Relaxed point defects in SeTeLa4O4 (P-3m1)

Each is one defect in a periodic cell, named by the atoms that it adds and removes. Nearby atoms may have rearranged, and its site needn't be the most stable one. Unless it was free, the lattice is the bulk crystal's, which may come from another functional.

As in place of one Se atom (AsLa28O28Se6Te7, charge -1), loosely relaxed in r2SCAN:
70
Lattice="8.2492 7.1441 0 -2.0623 10.7161 0 0 0 14.7423" pbc="T T T"
La -0.005 2.337 2.018
La 6.225 5.977 2.013
La -0.034 9.552 2.018
La 2.062 5.953 2.053
La 4.111 9.529 2.056
La 2.066 13.106 2.058
La 6.194 13.091 2.053
O 0.002 4.778 2.679
O 4.115 4.759 2.677
O 2.069 8.329 2.677
O 6.15 8.352 2.694
O 0.027 11.931 2.694
O 4.125 11.91 2.682
O 6.19 15.444 2.693
O -0.001 2.368 4.447
O 2.061 5.957 4.448
O 6.2 5.963 4.443
O -0.017 9.534 4.448
O 6.189 13.083 4.45
O 4.113 9.534 4.453
O 2.076 13.11 4.454
La 0.001 4.752 5.056
La 4.133 4.775 5.054
La 2.051 8.343 5.052
La 6.185 8.338 5.064
La 0.004 11.91 5.062
La 4.124 11.911 5.068
La 6.183 15.479 5.064
Te -0.002 0.011 7.357
Te 2.069 3.574 7.36
Te -0.01 7.149 7.358
Te 4.126 7.16 7.364
Te 2.061 10.713 7.371
Te 6.19 10.714 7.373
Te 4.117 14.297 7.384
La 0.003 2.385 9.67
La 2.062 5.951 9.658
La 6.187 5.962 9.671
La -0.002 9.527 9.671
La 4.134 9.522 9.679
La 2.05 13.089 9.678
La 6.186 13.111 9.679
O -0.001 4.779 10.281
O 4.113 4.755 10.277
O 2.073 8.326 10.279
O 6.199 8.336 10.292
O -0.013 11.901 10.293
O 4.127 11.91 10.283
O 6.184 15.498 10.29
O 0.003 2.417 12.041
O 6.154 5.941 12.039
O 2.062 5.954 12.047
O 0.03 9.51 12.042
O 4.114 9.535 12.055
O 2.076 13.104 12.054
O 6.186 13.09 12.056
La -0.008 4.773 12.678
La 4.122 4.756 12.675
La 2.073 8.34 12.675
La 6.225 8.318 12.722
La -0.032 11.885 12.722
La 4.123 11.908 12.68
La 6.184 15.523 12.719
Se 2.068 3.583 14.737
Se 0.011 7.137 14.737
Se 4.109 7.144 14.737
As -2.058 10.717 14.736
Se 2.075 10.721 14.739
Se 6.179 10.726 14.739
Se 4.117 14.28 14.739

As in place of one Se atom (AsLa28O28Se6Te7, charge +1), loosely relaxed in r2SCAN:
70
Lattice="8.2492 7.1441 0 -2.0623 10.7161 0 0 0 14.7423" pbc="T T T"
Se 2.192 10.654 0.066
La 0.005 2.342 2.022
La 6.22 5.961 2.026
La -0.023 9.528 2.041
La 2.059 5.955 2.067
La 4.141 9.504 2.089
La 2.069 13.111 2.065
La 6.193 13.085 2.05
O -0.006 4.775 2.674
O 4.112 4.767 2.678
O 2.076 8.321 2.691
O 6.168 8.34 2.697
O 0.03 11.913 2.683
O 4.135 11.904 2.671
O 6.194 15.447 2.678
O 6.203 5.959 4.45
O 6.172 13.092 4.447
O -0.002 2.367 4.453
O 2.049 5.961 4.461
O -0.014 9.53 4.455
O 4.096 9.536 4.471
O 2.056 13.117 4.451
La -0.011 4.754 5.041
La -0.01 11.91 5.049
La 4.087 11.929 5.042
La 4.126 4.787 5.051
La 2.044 8.344 5.069
La 6.182 8.333 5.062
La 6.181 15.47 5.051
Te 6.048 10.794 7.289
Te 2.078 3.572 7.36
Te -0.023 7.128 7.377
Te 4.112 7.163 7.379
Te -2.054 10.701 7.381
Te 4.104 14.316 7.385
Te 1.99 10.752 7.453
La -0.203 2.501 9.373
La 2.057 5.933 9.642
La 6.181 5.987 9.667
La -0.035 9.408 9.672
La 4.077 9.529 9.683
La 6.156 13.129 9.681
La 2.113 13.171 9.703
O 4.129 4.745 10.29
O -0.068 4.763 10.278
O 2.031 8.288 10.27
O 6.196 8.404 10.319
O 4.13 11.929 10.294
O 6.182 15.507 10.302
O 1.645 1.57 10.612
O 0.649 2.185 11.623
O 2.047 5.933 12.039
O 6.133 5.951 12.045
O 0.08 9.543 12.023
O 4.092 9.499 12.056
O 2.111 13.057 12.064
O 6.223 13.113 12.068
La 4.116 4.716 12.698
La 0.033 4.863 12.662
La 6.121 8.219 12.733
La 2.084 8.309 12.678
La 4.178 11.899 12.692
La 6.181 15.526 12.735
La 0.167 11.756 12.99
As -0.005 0.022 14.709
Se 2.053 3.583 14.727
Se 0.014 7.136 14.711
Se 4.113 7.12 14.724
Se 6.253 10.686 14.653
Se 4.124 14.271 14.726
